Relaxed structures from a DFT study of AlMe3 adsorbed on GaN(0001), with OH on three in four of the top Ga atoms and H2O on the rest

They can include metastable forms and reference structures, such as a clean host or a free molecule. Learned potentials proposed many of the starting structures, and made any amorphous part.

A slab (AlC3Ga48H33N48O12), relaxed in r2SCAN+rVV10 with the first 57 atoms held:
145
Lattice="11.0056 0 0 -5.5028 9.5311 0 0 0 33" pbc="T T F"
H 1.828 0.011 5
H -0.904 1.588 5.001
H 1.827 3.166 5.001
H 7.331 3.188 5
H 4.599 4.765 5.001
H 7.33 6.343 5
H 1.828 6.365 5.001
H -0.904 7.942 5.001
H 1.827 9.52 5.001
N 7.339 0.003 6.021
N 4.586 1.588 5.954
N 10.085 1.588 6.021
N 1.836 3.18 6.021
N 7.339 3.174 6.02
N -0.917 4.766 5.954
N 4.582 4.765 6.021
N -3.667 6.357 6.02
N 1.836 6.351 6.021
N -0.921 7.942 6.021
N 4.586 7.942 5.954
N -3.667 9.528 6.02
Ga 3.708 0.068 6.604
Ga 0.917 1.588 6.64
Ga 6.341 1.589 6.604
Ga 3.708 3.109 6.604
Ga -1.795 3.245 6.604
Ga 0.839 4.766 6.604
Ga 6.42 4.765 6.64
Ga -1.795 6.286 6.604
Ga 3.708 6.422 6.604
Ga 0.917 7.942 6.64
Ga 6.342 7.943 6.604
Ga 3.708 9.463 6.603
N 3.668 0 8.56
N 9.171 0 8.56
N 0.917 1.589 8.56
N 6.42 1.589 8.56
N -1.834 3.177 8.56
N 3.668 3.177 8.56
N 0.917 4.766 8.56
N 6.42 4.766 8.56
N -1.834 6.354 8.56
N 3.668 6.354 8.56
N -4.586 7.943 8.56
N 0.917 7.943 8.56
Ga 1.834 0 9.198
Ga 7.337 0 9.198
Ga -0.917 1.589 9.198
Ga 4.586 1.589 9.198
Ga 1.834 3.177 9.198
Ga 7.337 3.177 9.198
Ga -0.917 4.766 9.198
Ga 4.586 4.766 9.198
Ga -3.668 6.354 9.198
Ga 1.834 6.354 9.198
Ga -0.917 7.943 9.198
Ga 4.586 7.943 9.198
N -0.918 1.607 11.136
N 4.591 1.589 11.148
N 1.834 3.171 11.137
N -0.919 4.763 11.143
N 4.584 4.772 11.14
N -3.661 6.341 11.134
N 1.826 6.359 11.146
N -0.906 7.946 11.141
N 4.588 7.948 11.135
N -3.67 9.526 11.13
N 7.331 -0.001 11.151
N 7.331 3.169 11.152
Ga 9.177 0.016 11.767
Ga 0.915 1.577 11.779
Ga 6.416 1.583 11.823
Ga 3.67 3.177 11.774
Ga 9.163 3.188 11.813
Ga 0.912 4.761 11.784
Ga 6.42 4.762 11.787
Ga -1.823 6.357 11.79
Ga 3.663 6.366 11.773
Ga -4.576 7.929 11.769
Ga 0.917 7.945 11.82
Ga -1.837 9.529 11.784
N 3.655 -0.001 13.713
N 9.199 0.024 13.693
N 0.922 1.569 13.709
N 3.668 3.191 13.722
N 0.917 4.748 13.727
N 6.407 4.758 13.726
N -1.812 6.362 13.72
N 3.668 6.381 13.724
N 6.436 7.911 13.704
N 6.405 1.57 13.8
N 9.144 3.196 13.772
N 0.927 7.941 13.783
Ga 1.829 3.161 14.296
Ga 4.585 4.782 14.299
Ga 4.611 7.965 14.279
Ga -0.908 1.606 14.376
Ga 4.548 1.581 14.385
Ga 7.307 3.168 14.41
Ga -0.917 4.779 14.414
Ga -3.642 6.338 14.361
Ga 1.834 6.338 14.378
Ga -0.929 7.959 14.392
Ga -3.67 9.512 14.369
Ga 1.879 9.523 14.401
O 7.963 0.045 16.14
O 4.163 1.721 16.185
O -0.561 1.872 16.16
O 1.89 2.897 16.213
O 4.294 5.012 16.161
O -0.724 5.144 16.204
O 2.072 6.115 16.2
O 7.386 6.057 16.179
O -1.099 8.247 16.199
O 4.732 8.23 16.184
O -3.918 9.357 16.192
O 7.111 3.449 16.252
H 7.213 4.456 16.317
H 2.74 2.345 16.383
H 3.353 5.435 16.374
H 5.618 8.702 16.379
H 3.937 8.785 16.432
H 1.072 2.382 16.463
H -2.724 6.189 16.521
H 4.266 0.859 16.617
H 1.288 5.671 16.565
H -3.2 8.822 16.565
H 9.682 1.767 16.74
H -0.713 7.535 16.723
H -0.914 4.398 16.787
H 7.317 0.131 16.854
H 4.72 4.552 16.91
H 5.878 0.514 17.951
Al 6.954 2.995 18.1
H -1.407 3.073 18.444
C 6.57 1.098 18.57
H 4.447 3.814 18.597
H -2.125 4.675 18.635
H 5.537 5.228 18.563
H 7.457 0.482 18.762
C 8.71 3.605 18.809
C 5.477 4.154 18.776
H 6.063 1.165 19.542
H 8.733 3.478 19.897
H 5.584 4.085 19.867

A slab (AlC3Ga48H33N48O12), relaxed in r2SCAN+rVV10 with the first 57 atoms held:
145
Lattice="11.0056 0 0 -5.5028 9.5311 0 0 0 33" pbc="T T F"
H 1.828 0.011 5
H -0.904 1.588 5.001
H 1.827 3.166 5.001
H 7.331 3.188 5
H 4.599 4.765 5.001
H 7.33 6.343 5
H 1.828 6.365 5.001
H -0.904 7.942 5.001
H 1.827 9.52 5.001
N 7.339 0.003 6.021
N 4.586 1.588 5.954
N 10.085 1.588 6.021
N 1.836 3.18 6.021
N 7.339 3.174 6.02
N -0.917 4.766 5.954
N 4.582 4.765 6.021
N -3.667 6.357 6.02
N 1.836 6.351 6.021
N -0.921 7.942 6.021
N 4.586 7.942 5.954
N -3.667 9.528 6.02
Ga 3.708 0.068 6.604
Ga 0.917 1.588 6.64
Ga 6.341 1.589 6.604
Ga 3.708 3.109 6.604
Ga -1.795 3.245 6.604
Ga 0.839 4.766 6.604
Ga 6.42 4.765 6.64
Ga -1.795 6.286 6.604
Ga 3.708 6.422 6.604
Ga 0.917 7.942 6.64
Ga 6.342 7.943 6.604
Ga 3.708 9.463 6.603
N 3.668 0 8.56
N 9.171 0 8.56
N 0.917 1.589 8.56
N 6.42 1.589 8.56
N -1.834 3.177 8.56
N 3.668 3.177 8.56
N 0.917 4.766 8.56
N 6.42 4.766 8.56
N -1.834 6.354 8.56
N 3.668 6.354 8.56
N -4.586 7.943 8.56
N 0.917 7.943 8.56
Ga 1.834 0 9.198
Ga 7.337 0 9.198
Ga -0.917 1.589 9.198
Ga 4.586 1.589 9.198
Ga 1.834 3.177 9.198
Ga 7.337 3.177 9.198
Ga -0.917 4.766 9.198
Ga 4.586 4.766 9.198
Ga -3.668 6.354 9.198
Ga 1.834 6.354 9.198
Ga -0.917 7.943 9.198
Ga 4.586 7.943 9.198
N -0.917 1.59 11.139
N 1.837 3.172 11.142
N 7.339 3.161 11.146
N -0.913 4.771 11.136
N 4.585 4.774 11.139
N 7.336 6.339 11.129
N 1.83 6.361 11.143
N -0.916 7.94 11.138
N 4.582 7.961 11.138
N -3.668 9.525 11.131
N 4.596 1.597 11.154
N 1.826 9.529 11.159
Ga 3.673 0.001 11.772
Ga 9.164 0.014 11.808
Ga 0.915 1.578 11.772
Ga 6.423 1.583 11.834
Ga -1.825 3.187 11.79
Ga 3.673 3.185 11.785
Ga 0.916 4.766 11.781
Ga 6.425 4.75 11.78
Ga -1.839 6.352 11.79
Ga 3.67 6.375 11.774
Ga 0.907 7.941 11.813
Ga 6.42 7.926 11.767
N 3.666 0.006 13.701
N 0.929 1.566 13.711
N -1.813 3.198 13.718
N 3.673 3.207 13.749
N 6.418 4.732 13.709
N 0.928 4.754 13.726
N -1.85 6.347 13.724
N 3.679 6.397 13.711
N 6.425 7.915 13.695
N 9.157 0.035 13.763
N 6.414 1.575 13.825
N 0.893 7.928 13.765
Ga 1.829 3.167 14.302
Ga 4.597 4.806 14.294
Ga -3.665 9.503 14.282
Ga -0.903 1.622 14.388
Ga 4.554 1.588 14.395
Ga 7.371 3.177 14.396
Ga -0.91 4.778 14.402
Ga 1.847 6.337 14.353
Ga 7.329 6.33 14.369
Ga -0.956 7.937 14.384
Ga 4.602 7.984 14.373
Ga 1.825 9.506 14.429
O 4.156 1.702 16.187
O -0.532 1.829 16.176
O 1.87 2.927 16.215
O 7.774 3.334 16.175
O -0.627 5.117 16.177
O 4.705 5.12 16.2
O 7.04 6.15 16.193
O 2.118 6.371 16.178
O 4.962 8.118 16.168
O -1.331 8.199 16.167
O -3.729 9.256 16.194
H 1.885 8.16 16.34
O 1.881 9.15 16.28
H 2.69 2.364 16.42
H 5.597 5.643 16.351
H -4.6 8.75 16.383
H -2.916 8.71 16.42
H 1.01 2.462 16.453
H 7.503 5.342 16.476
H 3.933 5.655 16.493
H 1.388 5.914 16.627
H 4.344 0.875 16.655
H 9.702 2.156 16.659
H -1.049 7.466 16.732
H 4.307 8.577 16.714
H 7.157 2.95 16.815
H -1.207 4.608 16.753
H 5.852 2.275 17.956
Al 7.302 0.017 18.182
H 0.594 7.194 18.342
H 9.942 0.344 18.378
C 6.654 1.854 18.574
H 7.443 2.606 18.689
H -0.529 8.497 18.737
C 0.515 8.176 18.824
H 3.998 8.21 18.774
C 3.654 9.25 18.82
H 6.205 1.769 19.572
H 0.686 7.992 19.891
H 3.65 9.502 19.888

A slab (AlC3Ga48H33N48O12), relaxed in r2SCAN+rVV10 with the first 57 atoms held:
145
Lattice="11.0056 0 0 -5.5028 9.5311 0 0 0 33" pbc="T T F"
H 1.828 0.011 5
H -0.904 1.588 5.001
H 1.827 3.166 5.001
H 7.331 3.188 5
H 4.599 4.765 5.001
H 7.33 6.343 5
H 1.828 6.365 5.001
H -0.904 7.942 5.001
H 1.827 9.52 5.001
N 7.339 0.003 6.021
N 4.586 1.588 5.954
N 10.085 1.588 6.021
N 1.836 3.18 6.021
N 7.339 3.174 6.02
N -0.917 4.766 5.954
N 4.582 4.765 6.021
N -3.667 6.357 6.02
N 1.836 6.351 6.021
N -0.921 7.942 6.021
N 4.586 7.942 5.954
N -3.667 9.528 6.02
Ga 3.708 0.068 6.604
Ga 0.917 1.588 6.64
Ga 6.341 1.589 6.604
Ga 3.708 3.109 6.604
Ga -1.795 3.245 6.604
Ga 0.839 4.766 6.604
Ga 6.42 4.765 6.64
Ga -1.795 6.286 6.604
Ga 3.708 6.422 6.604
Ga 0.917 7.942 6.64
Ga 6.342 7.943 6.604
Ga 3.708 9.463 6.603
N 3.668 0 8.56
N 9.171 0 8.56
N 0.917 1.589 8.56
N 6.42 1.589 8.56
N -1.834 3.177 8.56
N 3.668 3.177 8.56
N 0.917 4.766 8.56
N 6.42 4.766 8.56
N -1.834 6.354 8.56
N 3.668 6.354 8.56
N -4.586 7.943 8.56
N 0.917 7.943 8.56
Ga 1.834 0 9.198
Ga 7.337 0 9.198
Ga -0.917 1.589 9.198
Ga 4.586 1.589 9.198
Ga 1.834 3.177 9.198
Ga 7.337 3.177 9.198
Ga -0.917 4.766 9.198
Ga 4.586 4.766 9.198
Ga -3.668 6.354 9.198
Ga 1.834 6.354 9.198
Ga -0.917 7.943 9.198
Ga 4.586 7.943 9.198
N -0.911 1.595 11.126
N 4.588 1.597 11.148
N 1.839 3.175 11.146
N 7.33 3.161 11.134
N -0.911 4.769 11.14
N 4.582 4.78 11.148
N 7.342 6.344 11.133
N 4.578 7.939 11.149
N -0.907 7.951 11.137
N -3.672 9.525 11.13
N 1.83 9.527 11.147
N 1.831 6.355 11.155
Ga 3.665 0.005 11.78
Ga 9.173 0.016 11.776
Ga 0.917 1.58 11.778
Ga 6.417 1.577 11.818
Ga 3.678 3.187 11.796
Ga 9.167 3.18 11.773
Ga 6.424 4.75 11.775
Ga 0.918 4.762 11.798
Ga -1.824 6.364 11.772
Ga 3.656 6.359 11.818
Ga 0.917 7.943 11.818
Ga 6.42 7.933 11.764
N 3.654 0.01 13.706
N 9.193 0.033 13.705
N 0.928 1.571 13.708
N 9.163 3.183 13.694
N 6.434 4.741 13.698
N -1.822 6.371 13.712
N 6.425 7.914 13.708
N 6.41 1.562 13.782
N 3.683 3.209 13.752
N 0.918 4.75 13.759
N 3.648 6.375 13.807
N 0.911 7.938 13.768
Ga 1.841 3.154 14.306
Ga -0.946 4.755 14.343
Ga -3.652 6.33 14.27
Ga 4.598 7.979 14.308
Ga -0.903 1.624 14.368
Ga 4.565 1.587 14.386
Ga 7.351 3.157 14.399
Ga 4.623 4.784 14.389
Ga 1.808 6.355 14.433
Ga -0.935 7.97 14.385
Ga -3.665 9.518 14.362
Ga 1.868 9.517 14.406
O 4.243 1.669 16.204
O -0.63 1.917 16.158
O 1.974 2.868 16.216
O 7.63 3.141 16.198
O 5.084 4.91 16.162
O -1.018 5.085 16.16
O 7.317 6.137 16.2
O -1.171 8.278 16.179
O 4.774 8.264 16.2
O 2.383 9.307 16.15
O -3.915 9.394 16.188
H 0.634 5.683 16.329
O 1.504 6.16 16.284
H 2.835 2.32 16.383
H 6.457 5.594 16.377
H 5.648 8.769 16.384
H 1.178 2.368 16.517
H -2.898 5.613 16.465
H 3.95 8.778 16.456
H 4.297 0.772 16.573
H 9.522 2.055 16.596
H -3.19 8.868 16.563
H 6.817 2.989 16.694
H -0.978 4.275 16.686
H 4.417 5.141 16.825
H -0.826 7.588 16.757
H 1.732 9.054 16.818
Al 1.813 6.361 18.185
H 4.481 6.57 18.246
H 0.439 8.688 18.277
H 0.619 4.026 18.405
H 3.985 4.904 18.638
C 3.687 5.959 18.684
H -0.519 5.315 18.816
C 1.294 8.199 18.763
H 2.11 8.929 18.8
C 0.532 5.012 18.876
H 3.707 6.195 19.757
H 0.975 8.076 19.806
H 0.736 4.851 19.941

A slab (AlC3Ga48H33N48O12), relaxed in r2SCAN+rVV10 with the first 57 atoms held:
145
Lattice="11.0056 0 0 -5.5028 9.5311 0 0 0 33" pbc="T T F"
H 1.828 0.011 5
H -0.904 1.588 5.001
H 1.827 3.166 5.001
H 7.331 3.188 5
H 4.599 4.765 5.001
H 7.33 6.343 5
H 1.828 6.365 5.001
H -0.904 7.942 5.001
H 1.827 9.52 5.001
N 7.339 0.003 6.021
N 4.586 1.588 5.954
N 10.085 1.588 6.021
N 1.836 3.18 6.021
N 7.339 3.174 6.02
N -0.917 4.766 5.954
N 4.582 4.765 6.021
N -3.667 6.357 6.02
N 1.836 6.351 6.021
N -0.921 7.942 6.021
N 4.586 7.942 5.954
N -3.667 9.528 6.02
Ga 3.708 0.068 6.604
Ga 0.917 1.588 6.64
Ga 6.341 1.589 6.604
Ga 3.708 3.109 6.604
Ga -1.795 3.245 6.604
Ga 0.839 4.766 6.604
Ga 6.42 4.765 6.64
Ga -1.795 6.286 6.604
Ga 3.708 6.422 6.604
Ga 0.917 7.942 6.64
Ga 6.342 7.943 6.604
Ga 3.708 9.463 6.603
N 3.668 0 8.56
N 9.171 0 8.56
N 0.917 1.589 8.56
N 6.42 1.589 8.56
N -1.834 3.177 8.56
N 3.668 3.177 8.56
N 0.917 4.766 8.56
N 6.42 4.766 8.56
N -1.834 6.354 8.56
N 3.668 6.354 8.56
N -4.586 7.943 8.56
N 0.917 7.943 8.56
Ga 1.834 0 9.198
Ga 7.337 0 9.198
Ga -0.917 1.589 9.198
Ga 4.586 1.589 9.198
Ga 1.834 3.177 9.198
Ga 7.337 3.177 9.198
Ga -0.917 4.766 9.198
Ga 4.586 4.766 9.198
Ga -3.668 6.354 9.198
Ga 1.834 6.354 9.198
Ga -0.917 7.943 9.198
Ga 4.586 7.943 9.198
N 1.836 0.004 11.149
N 4.583 1.588 11.159
N 10.082 1.591 11.154
N 1.834 3.176 11.162
N 7.34 3.187 11.161
N -0.917 4.768 11.167
N 4.583 4.765 11.163
N -3.658 6.352 11.161
N 1.827 6.363 11.164
N -0.913 7.932 11.172
N 4.595 7.944 11.161
N 1.826 9.518 11.162
Ga 9.167 0 11.767
Ga 0.909 1.584 11.771
Ga 6.422 1.59 11.758
Ga -1.827 3.185 11.797
Ga 3.668 3.173 11.781
Ga 0.914 4.77 11.791
Ga 6.419 4.778 11.781
Ga -1.83 6.346 11.831
Ga 3.662 6.361 11.771
Ga -4.567 7.943 11.78
Ga 0.909 7.938 11.828
Ga -1.834 9.523 11.78
N 0.899 1.584 13.728
N 6.427 1.6 13.721
N 3.67 6.372 13.748
N -1.832 9.529 13.741
N 3.66 9.526 13.743
N -1.831 3.179 13.793
N 3.674 3.168 13.799
N 0.928 4.763 13.76
N 6.404 4.784 13.76
N -1.832 6.333 13.847
N -4.559 7.95 13.754
N 0.915 7.944 13.846
Ga 7.339 0.019 14.347
Ga 4.599 1.567 14.319
Ga 1.822 3.162 14.298
Ga 7.33 3.196 14.289
Ga 4.575 4.777 14.317
Ga 4.604 7.954 14.267
Ga 1.842 0.022 14.362
Ga 10.084 1.578 14.357
Ga 1.846 6.34 14.408
Ga 7.329 6.355 14.419
Ga -0.941 7.947 14.424
Ga -0.886 4.748 14.454
O 1.802 0.323 16.211
O 7.46 0.427 16.248
O 9.945 1.208 16.215
O 4.845 1.31 16.232
O 7.035 3.164 16.225
O 2.157 6.091 16.244
O 1.736 2.924 16.256
O -0.446 4.486 16.288
O 4.388 4.947 16.276
O 6.902 6.257 16.288
O 4.83 8.1 16.257
O -1.189 8.273 16.274
H 4.594 0.345 16.388
H 8.428 0.647 16.395
H 1.722 1.914 16.422
H 3.455 5.432 16.418
H 0.891 3.365 16.538
H 5.683 7.636 16.459
H 4.935 9.067 16.473
H 6.969 4.067 16.581
H 5.114 5.497 16.63
H -2.975 9.378 16.64
H 1.399 5.644 16.651
H -0.849 1.959 16.783
H -3.375 6.601 16.828
H -0.642 7.716 16.843
H -1.196 4.592 16.89
Al 6.411 1.669 17.031
H 3.184 1.54 18.426
H -3.299 8.726 18.743
C 6.429 1.749 18.965
H 5.871 2.612 19.34
H 5.98 0.861 19.418
C 2.764 1.199 19.374
H 1.736 1.563 19.428
H 7.447 1.827 19.359
H -1.664 8.839 19.391
C -2.684 9.214 19.504
H 3.329 1.683 20.173
H -3.05 8.883 20.477

A slab (Ga48H24N48O12), relaxed in r2SCAN+rVV10 with the first 57 atoms held:
132
Lattice="11.0056 0 0 -5.5028 9.5311 0 0 0 29" pbc="T T F"
H 1.828 0.011 5
H -0.904 1.588 5.001
H 1.827 3.166 5.001
H 7.331 3.188 5
H 4.599 4.765 5.001
H 7.33 6.343 5
H 1.828 6.365 5.001
H -0.904 7.942 5.001
H 1.827 9.52 5.001
N 7.339 0.003 6.021
N 4.586 1.588 5.954
N 10.085 1.588 6.021
N 1.836 3.18 6.021
N 7.339 3.174 6.02
N -0.917 4.766 5.954
N 4.582 4.765 6.021
N -3.667 6.357 6.02
N 1.836 6.351 6.021
N -0.921 7.942 6.021
N 4.586 7.942 5.954
N -3.667 9.528 6.02
Ga 3.708 0.068 6.604
Ga 0.917 1.588 6.64
Ga 6.341 1.589 6.604
Ga 3.708 3.109 6.604
Ga -1.795 3.245 6.604
Ga 0.839 4.766 6.604
Ga 6.42 4.765 6.64
Ga -1.795 6.286 6.604
Ga 3.708 6.422 6.604
Ga 0.917 7.942 6.64
Ga 6.342 7.943 6.604
Ga 3.708 9.463 6.603
N 3.668 0 8.56
N 9.171 0 8.56
N 0.917 1.589 8.56
N 6.42 1.589 8.56
N -1.834 3.177 8.56
N 3.668 3.177 8.56
N 0.917 4.766 8.56
N 6.42 4.766 8.56
N -1.834 6.354 8.56
N 3.668 6.354 8.56
N -4.586 7.943 8.56
N 0.917 7.943 8.56
Ga 1.834 0 9.198
Ga 7.337 0 9.198
Ga -0.917 1.589 9.198
Ga 4.586 1.589 9.198
Ga 1.834 3.177 9.198
Ga 7.337 3.177 9.198
Ga -0.917 4.766 9.198
Ga 4.586 4.766 9.198
Ga -3.668 6.354 9.198
Ga 1.834 6.354 9.198
Ga -0.917 7.943 9.198
Ga 4.586 7.943 9.198
N 7.329 0.002 11.147
N -0.916 1.6 11.131
N 1.83 3.168 11.137
N -0.919 4.773 11.134
N 4.59 4.771 11.147
N 7.341 6.34 11.138
N 1.834 6.354 11.141
N 4.584 7.949 11.14
N -0.909 7.95 11.14
N -3.665 9.523 11.134
N 4.591 1.587 11.151
N 7.328 3.171 11.15
Ga 3.669 -0.001 11.801
Ga 9.168 0.017 11.771
Ga 0.914 1.57 11.774
Ga 6.419 1.585 11.831
Ga -1.838 3.19 11.786
Ga 3.668 3.174 11.767
Ga 0.91 4.763 11.775
Ga 6.427 4.761 11.807
Ga -1.827 6.364 11.791
Ga 3.667 6.363 11.78
Ga -4.579 7.929 11.775
Ga 0.92 7.94 11.806
N 3.66 0.004 13.746
N 9.18 0.033 13.705
N 0.918 1.559 13.708
N -1.841 3.202 13.717
N 3.654 3.187 13.715
N 0.912 4.751 13.718
N -1.818 6.375 13.721
N 3.676 6.377 13.744
N 0.934 7.923 13.746
N 6.424 7.916 13.707
N 6.413 1.577 13.806
N 6.412 4.762 13.762
Ga -0.916 1.622 14.347
Ga 1.812 3.158 14.27
Ga 4.58 4.774 14.297
Ga 4.602 7.977 14.282
Ga 4.558 1.592 14.391
Ga 7.347 3.181 14.436
Ga -0.928 4.782 14.376
Ga 1.836 6.335 14.38
Ga -3.645 6.356 14.397
Ga -0.909 7.955 14.4
Ga -3.678 9.504 14.385
Ga 1.857 9.507 14.4
O -0.697 1.853 16.166
O 4.176 1.885 16.193
O 1.71 2.876 16.211
O 7.527 3.22 16.247
O 4.274 4.717 16.215
O -0.792 5.109 16.194
O 2.087 5.999 16.189
O -3.56 6.392 16.22
O 4.634 8.224 16.195
O -0.783 8.26 16.203
O 2.262 9.323 16.186
O -3.979 9.393 16.203
H 2.475 2.277 16.432
H 0.83 2.415 16.404
H 3.351 5.18 16.373
H 3.774 8.704 16.422
H 5.453 8.778 16.401
H 4.266 3.784 16.523
H 1.276 5.597 16.542
H -2.671 6.1 16.474
H -3.502 8.615 16.536
H 9.467 2.08 16.59
H 7.272 4.087 16.591
H 4.433 1.128 16.737
H -1.024 4.321 16.699
H -0.713 7.433 16.694
H 1.522 8.945 16.677

A slab (Ga48H24N48O12), relaxed in r2SCAN+rVV10 with the first 57 atoms held:
132
Lattice="11.0056 0 0 -5.5028 9.5311 0 0 0 29" pbc="T T F"
H 1.828 0.011 5
H -0.904 1.588 5.001
H 1.827 3.166 5.001
H 7.331 3.188 5
H 4.599 4.765 5.001
H 7.33 6.343 5
H 1.828 6.365 5.001
H -0.904 7.942 5.001
H 1.827 9.52 5.001
N 7.339 0.003 6.021
N 4.586 1.588 5.954
N 10.085 1.588 6.021
N 1.836 3.18 6.021
N 7.339 3.174 6.02
N -0.917 4.766 5.954
N 4.582 4.765 6.021
N -3.667 6.357 6.02
N 1.836 6.351 6.021
N -0.921 7.942 6.021
N 4.586 7.942 5.954
N -3.667 9.528 6.02
Ga 3.708 0.068 6.604
Ga 0.917 1.588 6.64
Ga 6.341 1.589 6.604
Ga 3.708 3.109 6.604
Ga -1.795 3.245 6.604
Ga 0.839 4.766 6.604
Ga 6.42 4.765 6.64
Ga -1.795 6.286 6.604
Ga 3.708 6.422 6.604
Ga 0.917 7.942 6.64
Ga 6.342 7.943 6.604
Ga 3.708 9.463 6.603
N 3.668 0 8.56
N 9.171 0 8.56
N 0.917 1.589 8.56
N 6.42 1.589 8.56
N -1.834 3.177 8.56
N 3.668 3.177 8.56
N 0.917 4.766 8.56
N 6.42 4.766 8.56
N -1.834 6.354 8.56
N 3.668 6.354 8.56
N -4.586 7.943 8.56
N 0.917 7.943 8.56
Ga 1.834 0 9.198
Ga 7.337 0 9.198
Ga -0.917 1.589 9.198
Ga 4.586 1.589 9.198
Ga 1.834 3.177 9.198
Ga 7.337 3.177 9.198
Ga -0.917 4.766 9.198
Ga 4.586 4.766 9.198
Ga -3.668 6.354 9.198
Ga 1.834 6.354 9.198
Ga -0.917 7.943 9.198
Ga 4.586 7.943 9.198
N 1.841 0.003 11.135
N 4.587 1.594 11.144
N 10.084 1.588 11.132
N 1.838 3.174 11.147
N 7.335 3.181 11.136
N -0.914 4.775 11.142
N 1.839 6.358 11.139
N -0.923 7.936 11.146
N 4.596 7.947 11.135
N 1.817 9.518 11.131
N 4.589 4.764 11.154
N 7.335 6.348 11.151
Ga 3.677 0.004 11.798
Ga 0.913 1.579 11.768
Ga 6.423 1.585 11.787
Ga -1.835 3.186 11.769
Ga 3.674 3.172 11.801
Ga 0.921 4.772 11.78
Ga 6.426 4.761 11.806
Ga -1.839 6.351 11.817
Ga 3.675 6.368 11.781
Ga -4.576 7.949 11.793
Ga 0.905 7.933 11.804
Ga 3.65 9.524 11.761
N 3.684 0.013 13.73
N 0.896 1.583 13.708
N 6.435 1.582 13.712
N -1.827 3.186 13.702
N 0.934 4.77 13.723
N 3.694 6.387 13.725
N 0.901 7.913 13.745
N -4.563 7.963 13.734
N 3.636 9.529 13.689
N 3.667 3.183 13.784
N 6.424 4.748 13.767
N -1.845 6.333 13.778
Ga 10.062 1.583 14.258
Ga 1.818 3.171 14.301
Ga 4.589 4.786 14.318
Ga 1.86 0.021 14.379
Ga 4.618 1.584 14.423
Ga 7.357 3.148 14.379
Ga -0.897 4.752 14.383
Ga 1.857 6.354 14.371
Ga 7.328 6.36 14.401
Ga -0.93 7.941 14.415
Ga 4.605 7.991 14.357
Ga 1.809 9.517 14.376
O 1.85 0.407 16.189
O 9.869 1.443 16.184
O 4.804 1.725 16.225
O 1.619 2.997 16.213
O 7.735 3.018 16.186
O -0.56 4.476 16.183
O 4.594 5.106 16.241
O 2.173 6.216 16.188
O 6.946 6.373 16.209
O -1.217 7.893 16.219
O 4.586 8.38 16.171
O 1.635 9.488 16.204
H 9.872 0.442 16.371
H 8.981 1.864 16.397
H 1.654 1.994 16.401
H 0.725 3.4 16.428
H 5.477 1.086 16.509
H 3.748 5.602 16.459
H 5.412 5.619 16.493
H 2.676 0.092 16.586
H 5.427 8.114 16.569
H 2.059 8.703 16.576
H 6.934 2.8 16.681
H -1.374 4.266 16.661
H 1.416 5.85 16.664
H -0.493 8.315 16.695
H -3.322 6.68 16.75
